Relaxed surfaces of Cd3Si2Se6 (P-31c)

Miller indices refer to the conventional cell with roughly a = 6.6 Å, c = 14.0 Å. A slab's termination, or an adsorbate's site, needn't be the most stable one. Unless it was free, the lattice is the bulk crystal's, which may come from another functional.

A (10-12) slab (18 Cd, 36 Se and 12 Si atoms), relaxed in r2SCAN+rVV10 with the first 26 atoms held:
66
Lattice="6.6071 0 0 0 18.1463 0 0 0 28.4772" pbc="T T F"
Se 4.384 7.134 11.631
Se 1.111 16.197 11.644
Se 2.193 2.053 12.392
Se 5.526 11.116 12.406
Cd 0 8.529 12.762
Cd 3.304 17.592 12.754
Se 1.112 5.921 13.124
Se 4.416 15.016 13.097
Si 3.304 6.418 13.505
Cd 3.304 12.459 13.498
Si 0 15.491 13.505
Se 5.526 0.839 13.888
Se 2.193 9.901 13.901
Se 4.414 4.741 14.576
Se 1.081 13.803 14.59
Cd 3.304 2.183 14.979
Si 3.304 8.224 14.972
Si 0 17.297 14.972
Se 5.495 8.72 15.354
Se 2.191 17.772 15.38
Cd 0 6.113 15.715
Cd 3.304 15.196 15.723
Se 1.081 3.526 16.071
Se 4.414 12.588 16.085
Se 2.223 7.507 16.847
Se 5.496 16.591 16.833
Se 4.463 1.787 7.126
Se 1.149 10.677 7.171
Cd 6.518 2.623 8.545
Cd 3.194 11.559 8.536
Se 1.251 0.28 8.617
Se 4.548 9.27 8.637
Si 3.318 1.129 8.905
Si 0.066 9.958 8.993
Se 5.476 13.196 9.005
Se 1.953 4.379 9.197
Se 1.141 8.319 10.206
Cd 5.361 15.305 10.35
Se 4.461 17.726 10.278
Si 3.17 2.863 10.45
Si 6.567 11.748 10.461
Cd 0.131 5.745 10.631
Se 2.099 12.45 10.897
Se 5.329 3.391 10.968
Cd 0.148 0.712 11.208
Cd 3.402 9.667 11.213
Cd 3.205 4.974 17.265
Cd 6.459 13.929 17.269
Se 1.278 11.25 17.509
Se 4.508 2.191 17.58
Cd 6.477 8.897 17.846
Si 0.04 2.894 18.016
Si 3.437 11.779 18.027
Cd 1.246 17.483 18.127
Se 2.146 15.062 18.2
Se 5.466 6.322 18.271
Se 4.654 10.263 19.28
Se 1.132 1.445 19.472
Si 6.541 4.684 19.484
Si 3.289 13.512 19.572
Se 2.059 5.371 19.84
Cd 3.413 3.083 19.941
Cd 0.09 12.018 19.932
Se 5.356 14.362 19.86
Se 5.458 3.965 21.306
Se 2.144 12.855 21.351

A (0001) slab (12 Cd, 24 Se and 8 Si atoms), relaxed in r2SCAN+rVV10 with the first 18 atoms held:
44
Lattice="6.6071 0 0 0 11.4439 0 0 0 28.4629" pbc="T T F"
Si 0 0 11.874
Si 3.304 5.722 11.874
Se 2.191 0.017 12.5
Se 5.496 1.889 12.5
Se 2.223 3.816 12.5
Se 5.495 5.739 12.5
Se 2.193 7.611 12.5
Se 5.526 9.537 12.5
Cd 0 3.815 14.231
Cd 3.304 9.537 14.231
Se 4.416 0.017 15.963
Se 1.111 1.889 15.963
Se 4.384 3.816 15.963
Se 1.112 5.739 15.963
Se 4.414 7.611 15.963
Se 1.081 9.537 15.963
Si 0 0 16.588
Si 3.304 5.722 16.588
Cd 6.263 7.708 8.098
Se 3.775 7.675 8.527
Se 0.95 1.905 8.84
Se 4.243 3.865 8.789
Se 1.067 9.709 8.845
Se 4.307 0.01 8.906
Se 0.947 5.625 9.024
Si 3.215 5.696 9.533
Si 6.455 0.081 9.562
Cd 3.132 1.959 10.512
Cd 6.37 3.64 10.589
Cd 3.368 9.618 10.668
Cd 0.096 7.617 10.98
Cd 3.207 1.895 17.483
Cd 6.543 3.896 17.795
Cd 3.541 9.362 17.874
Cd 0.172 7.681 17.951
Si 3.456 5.803 18.901
Si 0.088 11.418 18.93
Se 2.356 11.347 19.439
Se 2.236 3.987 19.617
Se 5.604 5.732 19.557
Se 2.354 7.626 19.623
Se 5.668 9.587 19.674
Se 6.136 1.953 19.936
Cd 3.647 1.986 20.365

A (11-20) slab (24 Cd, 48 Se and 16 Si atoms), relaxed in r2SCAN+rVV10:
88
Lattice="11.4439 0 0 0 14.0829 0 0 0 28.6734" pbc="T T F"
Se 5.697 4.74 7.278
Se 5.747 11.781 7.278
Se 7.682 0.917 8.045
Se 3.762 7.959 8.045
Se 3.819 1.387 8.189
Se 7.624 8.429 8.189
Cd 7.579 3.413 8.335
Cd 3.865 10.455 8.335
Si 5.645 0.713 9.27
Si 5.799 7.754 9.27
Si 5.67 5.474 9.4
Si 5.774 12.515 9.4
Cd 9.083 6.914 9.752
Cd 2.361 13.955 9.752
Cd 9.364 0.002 9.922
Cd 2.08 7.044 9.922
Se 11.361 5.49 10.284
Se 0.083 12.531 10.284
Se 3.743 4.961 10.51
Se 7.701 12.003 10.51
Se 7.528 4.808 10.611
Se 3.916 11.849 10.611
Se 5.766 1.534 11.446
Se 5.678 8.575 11.446
Se 1.913 1.849 11.628
Se 9.531 8.891 11.628
Se 9.547 1.983 11.688
Se 1.897 9.025 11.688
Si 0.002 5.962 12.557
Si 11.442 13.003 12.557
Si 11.426 1.232 12.69
Cd 3.959 3.436 12.73
Si 0.018 8.274 12.69
Cd 7.485 10.477 12.73
Cd 3.84 0.008 12.776
Cd 7.692 0.048 12.754
Cd 7.604 7.05 12.776
Cd 3.752 7.09 12.754
Se 1.841 5.247 13.692
Se 9.564 5.266 13.67
Se 1.88 12.308 13.67
Se 9.603 12.289 13.692
Se 5.734 5.26 13.777
Se 5.71 12.302 13.777
Se 0.012 1.781 14.897
Se 11.432 8.822 14.897
Se 3.842 1.775 15.004
Se 7.563 1.794 14.981
Se 3.881 8.836 14.981
Se 7.602 8.817 15.004
Cd 9.681 3.605 15.943
Cd 1.97 6.993 15.92
Cd 9.562 7.033 15.897
Cd 1.763 10.647 15.943
Cd 9.474 14.035 15.92
Cd 1.882 14.075 15.897
Si 5.704 5.809 15.983
Si 5.74 12.85 15.983
Si 5.724 1.08 16.116
Si 5.72 8.121 16.116
Se 3.825 5.058 16.985
Se 7.634 5.192 17.046
Se 7.619 12.1 16.985
Se 3.809 12.234 17.046
Se 0.044 5.507 17.227
Se 11.4 12.549 17.227
Se 1.806 2.234 18.062
Se 9.638 9.275 18.062
Se 9.465 2.08 18.163
Se 1.979 9.122 18.163
Se 5.639 1.552 18.389
Se 5.805 8.593 18.389
Cd 3.642 7.039 18.751
Cd 7.802 14.081 18.751
Cd 3.361 0.128 18.922
Cd 8.083 7.169 18.922
Si 11.392 1.567 19.273
Si 0.052 8.609 19.273
Si 11.367 6.329 19.403
Si 0.077 13.37 19.403
Cd 1.857 3.628 20.338
Cd 9.587 10.67 20.338
Se 9.541 5.654 20.485
Se 1.903 12.696 20.485
Se 1.96 6.124 20.629
Se 9.484 13.165 20.629
Se 11.419 2.301 21.395
Se 0.025 9.343 21.395
